Relaxed structures: Fm-3m LiCl(100) on Fm-3m Li2S(111)

8 cells of LiCl(100) on 7 of Li2S(111), with [01-1] along [1-21]; the film is strained by −2.6% and −3.6% in the plane and +2.4% along its normal. The learned potential PET-MAD placed the film on the substrate, for up to three pairs of terminations. DFT then relaxed up to 6 Å on each side of the interface, with the rest of the substrate held and the rest of the film rigid, and the same atoms of each slab alone.

The interface (64 Cl, 148 Li and 42 S atoms), relaxed in r2SCAN+rVV10:
254
Lattice="0 6.9318 0 -14.0073 -3.4659 0 0 0 51.84" pbc="T T F"
Li -14.004 -3.464 6.736
Li -12.003 0.002 6.736
Li -8.001 0.002 6.736
Li -3.998 0.002 6.736
Li -10.002 3.468 6.736
Li -6 3.468 6.736
Li -1.997 3.468 6.736
S -12.003 -2.309 7.396
S -14.004 1.157 7.396
S -10.002 1.157 7.396
S -6 1.157 7.396
S -1.998 1.157 7.396
S -8.001 4.623 7.396
S -3.999 4.623 7.396
Li -14.003 -1.153 8.242
Li -10.001 -1.153 8.242
Li -5.999 -1.153 8.242
Li -12.002 2.313 8.242
Li -8 2.313 8.242
Li -3.998 2.313 8.242
Li -1.997 5.779 8.242
Li -12.005 -2.311 9.853
Li -10.004 1.155 9.853
Li -6.002 1.155 9.853
Li -2 1.155 9.853
Li -8.003 4.621 9.853
Li -4.001 4.621 9.853
Li 0.001 4.621 9.853
S -10.004 -1.155 10.681
S -6.002 -1.155 10.681
S -12.005 2.311 10.681
S -8.003 2.311 10.681
S -4.001 2.311 10.681
S 0.001 2.311 10.681
S -2 5.777 10.681
Li -12.006 0 11.481
Li -8.004 0 11.481
Li -4.002 0 11.481
Li 0 0 11.481
Li -10.005 3.466 11.481
Li -6.003 3.466 11.481
Li -2.001 3.466 11.481
Li -10.005 -1.155 13.114
Li -6.003 -1.155 13.114
Li -12.006 2.311 13.114
Li -8.004 2.311 13.114
Li -4.002 2.311 13.114
Li 0 2.311 13.114
Li -2.001 5.777 13.114
S -12.006 0 13.931
S -8.004 0 13.931
S -4.002 0 13.931
S 0 0 13.931
S -10.005 3.466 13.931
S -6.003 3.466 13.931
S -2.001 3.466 13.931
Li -12.006 -2.311 14.748
Li -10.005 1.155 14.748
Li -6.003 1.155 14.748
Li -2.001 1.155 14.748
Li -8.004 4.621 14.748
Li -4.002 4.621 14.748
Li 0 4.621 14.748
Li -12.006 0 16.382
Li -8.004 0 16.382
Li -4.002 0 16.382
Li 0 0 16.382
Li -10.005 3.466 16.382
Li -6.003 3.466 16.382
Li -2.001 3.466 16.382
S -12.006 -2.311 17.199
S -10.005 1.155 17.199
S -6.003 1.155 17.199
S -2.001 1.155 17.199
S -8.004 4.621 17.199
S -4.002 4.621 17.199
S 0 4.621 17.199
Li -10.005 -1.155 18.016
Li -6.003 -1.155 18.016
Li -12.006 2.311 18.016
Li -8.004 2.311 18.016
Li -4.002 2.311 18.016
Li 0 2.311 18.016
Li -2.001 5.777 18.016
Li -12.006 -2.311 19.65
Li -10.005 1.155 19.65
Li -6.003 1.155 19.65
Li -2.001 1.155 19.65
Li -8.004 4.621 19.65
Li -4.002 4.621 19.65
Li 0 4.621 19.65
S -10.016 -1.15 20.471
S -6.017 -1.16 20.466
S -12.001 2.302 20.461
S -7.99 2.308 20.467
S -3.992 2.316 20.472
S 0 2.318 20.476
S -2.005 5.767 20.46
Li -14.005 -3.465 21.267
Li -12.013 -0.005 21.306
Li -8.021 -0.002 21.299
Li -4.016 -0.001 21.275
Li -9.99 3.465 21.277
Li -5.987 3.464 21.301
Li -1.994 3.461 21.305
Li -14.005 -1.156 22.942
Li -10 -1.155 22.928
Li -6.011 -1.151 22.909
Li -11.999 2.321 22.891
Li -7.996 2.314 22.913
Li -4.005 2.31 22.93
Li -2.004 5.79 22.888
S -14.005 -3.456 23.677
S -4.043 0.006 23.692
S -9.96 3.471 23.7
S -12.034 -0.005 23.84
S -8.062 -0.001 23.779
S -5.942 3.464 23.799
S -1.975 3.462 23.84
Li -11.956 -2.339 24.449
Li -2.046 1.124 24.449
Li -10.048 1.227 24.489
Li -6.079 1.163 24.492
Li -7.933 4.641 24.497
Li -3.954 4.703 24.483
Li -0.001 4.72 24.476
Li -12.242 -0.197 26.488
Li -1.8 3.27 26.467
Li -5.336 3.235 26.717
Li -8.717 -0.232 26.826
Cl -10.591 -1.972 26.915
Cl -10.483 1.484 26.905
Cl -6.945 1.469 26.908
Cl -3.455 1.497 26.908
Cl -0.02 1.521 26.933
Cl -7.097 4.937 26.912
Cl -3.56 4.95 26.899
Cl -0.016 4.957 26.901
Li -5.203 -0.242 27.11
Li -8.846 3.227 27.099
Li -1.729 -0.244 27.18
Li -12.321 3.228 27.18
Li -10.55 -1.931 29.503
Cl -5.252 -0.251 29.544
Cl -8.755 -0.243 29.53
Li -3.497 1.541 29.488
Li -0.023 1.561 29.473
Cl -8.788 3.215 29.543
Cl -5.284 3.224 29.537
Li -7.028 4.947 29.545
Cl -12.268 -0.23 29.576
Cl -1.763 -0.248 29.563
Li -10.531 1.449 29.584
Li -7.006 1.492 29.551
Cl -12.279 3.216 29.564
Cl -1.773 3.237 29.579
Li -3.515 4.909 29.582
Li -0.019 4.902 29.585
Cl -10.521 -1.976 32.149
Li -12.272 -0.243 32.149
Li -8.77 -0.243 32.149
Li -5.269 -0.243 32.149
Li -1.767 -0.243 32.149
Cl -10.521 1.49 32.149
Cl -7.02 1.49 32.149
Cl -3.518 1.49 32.149
Cl -0.016 1.49 32.149
Li -12.272 3.223 32.149
Li -8.77 3.223 32.149
Li -5.269 3.223 32.149
Li -1.767 3.223 32.149
Cl -7.02 4.956 32.149
Cl -3.518 4.956 32.149
Cl -0.016 4.956 32.149
Li -10.521 -1.976 34.75
Cl -12.272 -0.243 34.75
Cl -8.77 -0.243 34.75
Cl -5.269 -0.243 34.75
Cl -1.767 -0.243 34.75
Li -10.521 1.49 34.75
Li -7.02 1.49 34.75
Li -3.518 1.49 34.75
Li -0.016 1.49 34.75
Cl -12.272 3.223 34.75
Cl -8.77 3.223 34.75
Cl -5.269 3.223 34.75
Cl -1.767 3.223 34.75
Li -7.02 4.956 34.75
Li -3.518 4.956 34.75
Li -0.016 4.956 34.75
Cl -10.521 -1.976 37.352
Li -12.272 -0.243 37.352
Li -8.77 -0.243 37.352
Li -5.269 -0.243 37.352
Li -1.767 -0.243 37.352
Cl -10.521 1.49 37.352
Cl -7.02 1.49 37.352
Cl -3.518 1.49 37.352
Cl -0.016 1.49 37.352
Li -12.272 3.223 37.352
Li -8.77 3.223 37.352
Li -5.269 3.223 37.352
Li -1.767 3.223 37.352
Cl -7.02 4.956 37.352
Cl -3.518 4.956 37.352
Cl -0.016 4.956 37.352
Li -10.521 -1.976 39.953
Cl -12.272 -0.243 39.953
Cl -8.77 -0.243 39.953
Cl -5.269 -0.243 39.953
Cl -1.767 -0.243 39.953
Li -10.521 1.49 39.953
Li -7.02 1.49 39.953
Li -3.518 1.49 39.953
Li -0.016 1.49 39.953
Cl -12.272 3.223 39.953
Cl -8.77 3.223 39.953
Cl -5.269 3.223 39.953
Cl -1.767 3.223 39.953
Li -7.02 4.956 39.953
Li -3.518 4.956 39.953
Li -0.016 4.956 39.953
Cl -10.521 -1.978 42.523
Cl -10.521 1.488 42.523
Cl -7.019 1.488 42.523
Cl -3.517 1.488 42.523
Cl -0.015 1.488 42.523
Cl -7.019 4.954 42.523
Cl -3.517 4.954 42.523
Cl -0.015 4.954 42.523
Li -12.268 -0.24 42.591
Li -8.766 -0.24 42.591
Li -5.264 -0.24 42.591
Li -1.762 -0.24 42.591
Li -12.268 3.226 42.591
Li -8.766 3.226 42.591
Li -5.264 3.226 42.591
Li -1.762 3.226 42.591
Li -10.52 -1.976 44.979
Li -10.52 1.49 44.979
Li -7.018 1.49 44.979
Li -3.516 1.49 44.979
Li -0.014 1.49 44.979
Li -7.018 4.956 44.979
Li -3.516 4.956 44.979
Li -0.014 4.956 44.979
Cl -12.27 -0.246 45.169
Cl -8.768 -0.246 45.169
Cl -5.266 -0.246 45.169
Cl -1.765 -0.246 45.169
Cl -12.27 3.22 45.169
Cl -8.768 3.22 45.169
Cl -5.266 3.22 45.169
Cl -1.765 3.22 45.169

The strained slab of Fm-3m LiCl(100) alone (64 Cl and 64 Li atoms), relaxed in r2SCAN+rVV10:
128
Lattice="0 6.9318 0 -14.0073 -3.4659 0 0 0 32" pbc="T T F"
Cl -10.515 -1.979 6.88
Cl -10.516 1.488 6.881
Cl -7.011 1.483 6.877
Cl -3.507 1.485 6.877
Cl -0.01 1.48 6.882
Cl -0.008 4.948 6.883
Cl -7.014 4.951 6.875
Cl -3.515 4.951 6.882
Li -12.275 -0.253 7.083
Li -8.766 -0.243 7.077
Li -5.261 -0.243 7.082
Li -1.762 -0.247 7.084
Li -12.262 3.218 7.084
Li -8.766 3.222 7.081
Li -5.269 3.223 7.076
Li -1.759 3.216 7.084
Li -10.515 -1.974 9.443
Li -10.515 1.488 9.447
Li -7.014 1.49 9.447
Li -3.514 1.493 9.44
Li -7.017 4.957 9.443
Li -3.512 4.957 9.448
Li -0.014 4.957 9.446
Cl -12.266 -0.245 9.535
Cl -8.763 -0.247 9.531
Cl -5.263 -0.246 9.532
Cl -1.762 -0.245 9.537
Li -0.008 1.488 9.462
Cl -12.265 3.221 9.536
Cl -8.764 3.219 9.532
Cl -5.263 3.221 9.533
Cl -1.762 3.219 9.535
Cl -10.515 -1.977 12.106
Li -12.266 -0.244 12.106
Li -8.765 -0.244 12.106
Li -5.263 -0.244 12.106
Li -1.761 -0.244 12.106
Cl -10.515 1.489 12.106
Cl -7.014 1.489 12.106
Cl -3.512 1.489 12.106
Cl -0.01 1.489 12.106
Li -12.266 3.222 12.106
Li -8.765 3.222 12.106
Li -5.263 3.222 12.106
Li -1.761 3.222 12.106
Cl -7.014 4.955 12.106
Cl -3.512 4.955 12.106
Cl -0.01 4.955 12.106
Li -10.515 -1.977 14.707
Cl -12.266 -0.244 14.707
Cl -8.765 -0.244 14.707
Cl -5.263 -0.244 14.707
Cl -1.761 -0.244 14.707
Li -10.515 1.489 14.707
Li -7.014 1.489 14.707
Li -3.512 1.489 14.707
Li -0.01 1.489 14.707
Cl -12.266 3.222 14.707
Cl -8.765 3.222 14.707
Cl -5.263 3.222 14.707
Cl -1.761 3.222 14.707
Li -7.014 4.955 14.707
Li -3.512 4.955 14.707
Li -0.01 4.955 14.707
Cl -10.515 -1.977 17.308
Li -12.266 -0.244 17.308
Li -8.765 -0.244 17.308
Li -5.263 -0.244 17.308
Li -1.761 -0.244 17.308
Cl -10.515 1.489 17.308
Cl -7.014 1.489 17.308
Cl -3.512 1.489 17.308
Cl -0.01 1.489 17.308
Li -12.266 3.222 17.308
Li -8.765 3.222 17.308
Li -5.263 3.222 17.308
Li -1.761 3.222 17.308
Cl -7.014 4.955 17.308
Cl -3.512 4.955 17.308
Cl -0.01 4.955 17.308
Li -10.515 -1.977 19.909
Cl -12.266 -0.244 19.909
Cl -8.765 -0.244 19.909
Cl -5.263 -0.244 19.909
Cl -1.761 -0.244 19.909
Li -10.515 1.489 19.909
Li -7.014 1.489 19.909
Li -3.512 1.489 19.909
Li -0.01 1.489 19.909
Cl -12.266 3.222 19.909
Cl -8.765 3.222 19.909
Cl -5.263 3.222 19.909
Cl -1.761 3.222 19.909
Li -7.014 4.955 19.909
Li -3.512 4.955 19.909
Li -0.01 4.955 19.909
Cl -10.515 -1.979 22.479
Li -12.262 -0.241 22.548
Li -8.76 -0.241 22.548
Li -5.258 -0.241 22.548
Li -1.756 -0.241 22.548
Cl -10.515 1.487 22.479
Cl -7.013 1.487 22.479
Cl -3.511 1.487 22.479
Cl -0.009 1.487 22.479
Li -12.262 3.225 22.548
Li -8.76 3.225 22.548
Li -5.258 3.225 22.548
Li -1.756 3.225 22.548
Cl -7.013 4.953 22.479
Cl -3.511 4.953 22.479
Cl -0.009 4.953 22.479
Li -10.514 -1.977 24.936
Li -10.514 1.489 24.936
Li -7.012 1.489 24.936
Li -3.51 1.489 24.936
Li -0.008 1.489 24.936
Li -7.012 4.955 24.936
Li -3.51 4.955 24.936
Li -0.008 4.955 24.936
Cl -12.264 -0.247 25.125
Cl -8.762 -0.247 25.125
Cl -5.261 -0.247 25.125
Cl -1.759 -0.247 25.125
Cl -12.264 3.219 25.125
Cl -8.762 3.219 25.125
Cl -5.261 3.219 25.125
Cl -1.759 3.219 25.125
